Relaxed structures from a DFT study of Nb (Im-3m); in tension along [100]

They can include metastable forms, forms that only their symmetry keeps from distorting, and reference structures, such as a clean host or a free molecule. Many lattices were held, and may come from another functional.

The crystal (Nb), relaxed in r2SCAN with its tensile strain held at 1% and its other strains free:
{"group": "I4/mmm", "cell": {"a": 3.292, "c": 3.336}, "sites": [["Nb", "2a", 0, 0, 0]]}

The crystal (Nb), relaxed in r2SCAN with its tensile strain held at 2.5% and its other strains free:
{"group": "I4/mmm", "cell": {"a": 3.276, "c": 3.386}, "sites": [["Nb", "2a", 0, 0, 0]]}

The crystal (Nb), relaxed in r2SCAN with its tensile strain held at 5% and its other strains free:
{"group": "I4/mmm", "cell": {"a": 3.25, "c": 3.469}, "sites": [["Nb", "2a", 0, 0, 0]]}

The crystal (Nb), relaxed in r2SCAN with its tensile strain held at 7.5% and its other strains free:
{"group": "I4/mmm", "cell": {"a": 3.228, "c": 3.551}, "sites": [["Nb", "2a", 0, 0, 0]]}

The crystal (Nb), relaxed in r2SCAN with its tensile strain held at 10% and its other strains free:
{"group": "I4/mmm", "cell": {"a": 3.206, "c": 3.634}, "sites": [["Nb", "2a", 0, 0, 0]]}

The crystal (Nb), relaxed in r2SCAN with its tensile strain held at 12.5% and its other strains free:
{"group": "I4/mmm", "cell": {"a": 3.183, "c": 3.716}, "sites": [["Nb", "2a", 0, 0, 0]]}

The crystal (Nb), relaxed in r2SCAN with its tensile strain held at 15% and its other strains free:
{"group": "I4/mmm", "cell": {"a": 3.16, "c": 3.799}, "sites": [["Nb", "2a", 0, 0, 0]]}

The crystal (Nb), relaxed in r2SCAN with its tensile strain held at 20% and its other strains free:
{"group": "I4/mmm", "cell": {"a": 3.108, "c": 3.964}, "sites": [["Nb", "2a", 0, 0, 0]]}

The crystal (Nb), relaxed in r2SCAN with its tensile strain held at 18.75% and its other strains free:
{"group": "I4/mmm", "cell": {"a": 3.123, "c": 3.923}, "sites": [["Nb", "2a", 0, 0, 0]]}

The crystal (Nb), relaxed in r2SCAN with its tensile strain held at 17.5% and its other strains free:
{"group": "I4/mmm", "cell": {"a": 3.137, "c": 3.881}, "sites": [["Nb", "2a", 0, 0, 0]]}

The crystal (Nb), relaxed in PBEsol with its tensile strain held at 1% and its other strains free:
{"group": "I4/mmm", "cell": {"a": 3.261, "c": 3.305}, "sites": [["Nb", "2a", 0, 0, 0]]}

The crystal (Nb), relaxed in PBEsol with its tensile strain held at 2.5% and its other strains free:
{"group": "I4/mmm", "cell": {"a": 3.246, "c": 3.354}, "sites": [["Nb", "2a", 0, 0, 0]]}

The crystal (Nb), relaxed in PBEsol with its tensile strain held at 5% and its other strains free:
{"group": "I4/mmm", "cell": {"a": 3.221, "c": 3.436}, "sites": [["Nb", "2a", 0, 0, 0]]}

The crystal (Nb), relaxed in PBEsol with its tensile strain held at 7.5% and its other strains free:
{"group": "I4/mmm", "cell": {"a": 3.198, "c": 3.518}, "sites": [["Nb", "2a", 0, 0, 0]]}

The crystal (Nb), relaxed in PBEsol with its tensile strain held at 10% and its other strains free:
{"group": "I4/mmm", "cell": {"a": 3.176, "c": 3.599}, "sites": [["Nb", "2a", 0, 0, 0]]}

The crystal (Nb), relaxed in PBEsol with its tensile strain held at 12.5% and its other strains free:
{"group": "I4/mmm", "cell": {"a": 3.154, "c": 3.681}, "sites": [["Nb", "2a", 0, 0, 0]]}

The crystal (Nb), relaxed in PBEsol with its tensile strain held at 15% and its other strains free:
{"group": "I4/mmm", "cell": {"a": 3.132, "c": 3.763}, "sites": [["Nb", "2a", 0, 0, 0]]}

The crystal (Nb), relaxed in PBEsol with its tensile strain held at 20% and its other strains free:
{"group": "I4/mmm", "cell": {"a": 3.081, "c": 3.927}, "sites": [["Nb", "2a", 0, 0, 0]]}

The crystal (Nb), relaxed in PBEsol with its tensile strain held at 18.75% and its other strains free:
{"group": "I4/mmm", "cell": {"a": 3.095, "c": 3.886}, "sites": [["Nb", "2a", 0, 0, 0]]}

The crystal (Nb), relaxed in PBEsol with its tensile strain held at 17.5% and its other strains free:
{"group": "I4/mmm", "cell": {"a": 3.108, "c": 3.845}, "sites": [["Nb", "2a", 0, 0, 0]]}

The crystal (Nb), relaxed in RPBE with its tensile strain held at 1% and its other strains free:
{"group": "I4/mmm", "cell": {"a": 3.318, "c": 3.362}, "sites": [["Nb", "2a", 0, 0, 0]]}

The crystal (Nb), relaxed in RPBE with its tensile strain held at 2.5% and its other strains free:
{"group": "I4/mmm", "cell": {"a": 3.302, "c": 3.412}, "sites": [["Nb", "2a", 0, 0, 0]]}

The crystal (Nb), relaxed in RPBE with its tensile strain held at 5% and its other strains free:
{"group": "I4/mmm", "cell": {"a": 3.276, "c": 3.496}, "sites": [["Nb", "2a", 0, 0, 0]]}

The crystal (Nb), relaxed in RPBE with its tensile strain held at 7.5% and its other strains free:
{"group": "I4/mmm", "cell": {"a": 3.252, "c": 3.579}, "sites": [["Nb", "2a", 0, 0, 0]]}

The crystal (Nb), relaxed in RPBE with its tensile strain held at 10% and its other strains free:
{"group": "I4/mmm", "cell": {"a": 3.23, "c": 3.662}, "sites": [["Nb", "2a", 0, 0, 0]]}

The crystal (Nb), relaxed in RPBE with its tensile strain held at 12.5% and its other strains free:
{"group": "I4/mmm", "cell": {"a": 3.207, "c": 3.745}, "sites": [["Nb", "2a", 0, 0, 0]]}

The crystal (Nb), relaxed in RPBE with its tensile strain held at 15% and its other strains free:
{"group": "I4/mmm", "cell": {"a": 3.183, "c": 3.829}, "sites": [["Nb", "2a", 0, 0, 0]]}

The crystal (Nb), relaxed in RPBE with its tensile strain held at 20% and its other strains free:
{"group": "I4/mmm", "cell": {"a": 3.13, "c": 3.995}, "sites": [["Nb", "2a", 0, 0, 0]]}

The crystal (Nb), relaxed in RPBE with its tensile strain held at 18.75% and its other strains free:
{"group": "I4/mmm", "cell": {"a": 3.145, "c": 3.953}, "sites": [["Nb", "2a", 0, 0, 0]]}

The crystal (Nb), relaxed in RPBE with its tensile strain held at 17.5% and its other strains free:
{"group": "I4/mmm", "cell": {"a": 3.159, "c": 3.912}, "sites": [["Nb", "2a", 0, 0, 0]]}
